Relaxed point defects in Pd2Sn2SmPr3O14 (Pmm2)

Each is one defect in a periodic cell, named by the atoms that it adds and removes. Nearby atoms may have rearranged, and its site needn't be the most stable one. Unless it was free, the lattice is the bulk crystal's, which may come from another functional.

One O vacancy (O55Pd8Pr12Sm4Sn8), relaxed in r2SCAN:
87
Lattice="-7.4478 -7.4469 0 7.4478 -7.4469 0 0 22.3407 10.5057" pbc="T T T"
Pd 0 -13.066 0.042
Sm -3.703 -9.279 0.026
Sm 3.703 -9.279 0.026
Pd 0 -9.185 0.032
Pd 0 -5.709 0.032
Sm -3.703 -5.615 0.026
Sm 3.703 -5.615 0.026
Pd 0 -1.828 0.042
O 0 -11.221 0.866
O 0 -3.673 0.866
O -3.724 -3.723 1.232
O 3.724 -3.723 1.232
O -1.568 -8.962 1.285
O 1.568 -8.962 1.285
O -5.872 -5.924 1.279
O -1.568 -5.932 1.285
O 1.568 -5.932 1.285
O 5.872 -5.924 1.279
O -1.576 -1.523 1.279
O 1.576 -1.523 1.279
O -3.724 -7.447 1.727
O 3.724 -7.447 1.727
Pd -1.838 -7.447 2.575
Pd 1.838 -7.447 2.575
Pr -5.605 -3.731 2.556
Pr -1.843 -3.715 2.556
Pr 1.843 -3.715 2.556
Pr 5.605 -3.731 2.556
Pd -1.842 0 2.567
Pd 1.842 0 2.567
O 0 -7.447 3.423
O 0 0 3.423
O 0 -3.714 3.926
O -2.161 -1.51 3.89
O 2.161 -1.51 3.89
O -5.307 1.524 3.892
O -2.161 1.51 3.89
O 2.161 1.51 3.89
O 5.307 1.524 3.892
O 0 3.714 3.926
O -2.141 5.923 3.892
O 2.141 5.923 3.892
O -3.724 3.723 4.333
O 3.724 3.723 4.333
Pr 0 -1.843 5.219
Pr 0 1.843 5.219
Sn -3.745 1.854 5.203
Sn 3.745 1.854 5.203
Sn -3.703 5.593 5.203
Pr 0 5.591 5.225
Sn 3.703 5.593 5.203
Pr 0 9.303 5.225
O -3.711 7.447 6.098
O 3.711 7.447 6.098
O -2.204 2.201 6.54
O 2.204 2.201 6.54
O -5.244 5.246 6.54
O 5.244 5.246 6.54
O 0 0 6.626
O -2.19 5.248 6.582
O 2.19 5.248 6.582
O 0 7.447 6.566
O -2.19 9.646 6.582
O 2.19 9.646 6.582
O 0 3.701 7.05
O 0 11.192 7.05
Pr -5.478 7.447 7.795
Pr 5.478 7.447 7.795
Pr -1.824 7.447 7.945
Pr 1.824 7.447 7.945
Sn -5.605 11.144 7.934
Sn 5.605 11.144 7.934
Sn -1.843 11.197 7.934
Sn 1.843 11.197 7.934
O -3.724 11.17 8.802
O 3.724 11.17 8.802
O -1.527 12.857 9.201
O 1.527 12.857 9.201
O -3.744 14.894 9.247
O 3.744 14.894 9.247
O -1.527 16.93 9.201
O 1.527 16.93 9.201
O -1.536 9.626 9.261
O 1.536 9.626 9.261
O -5.912 12.714 9.261
O 5.912 12.714 9.261
O 0 7.447 9.67
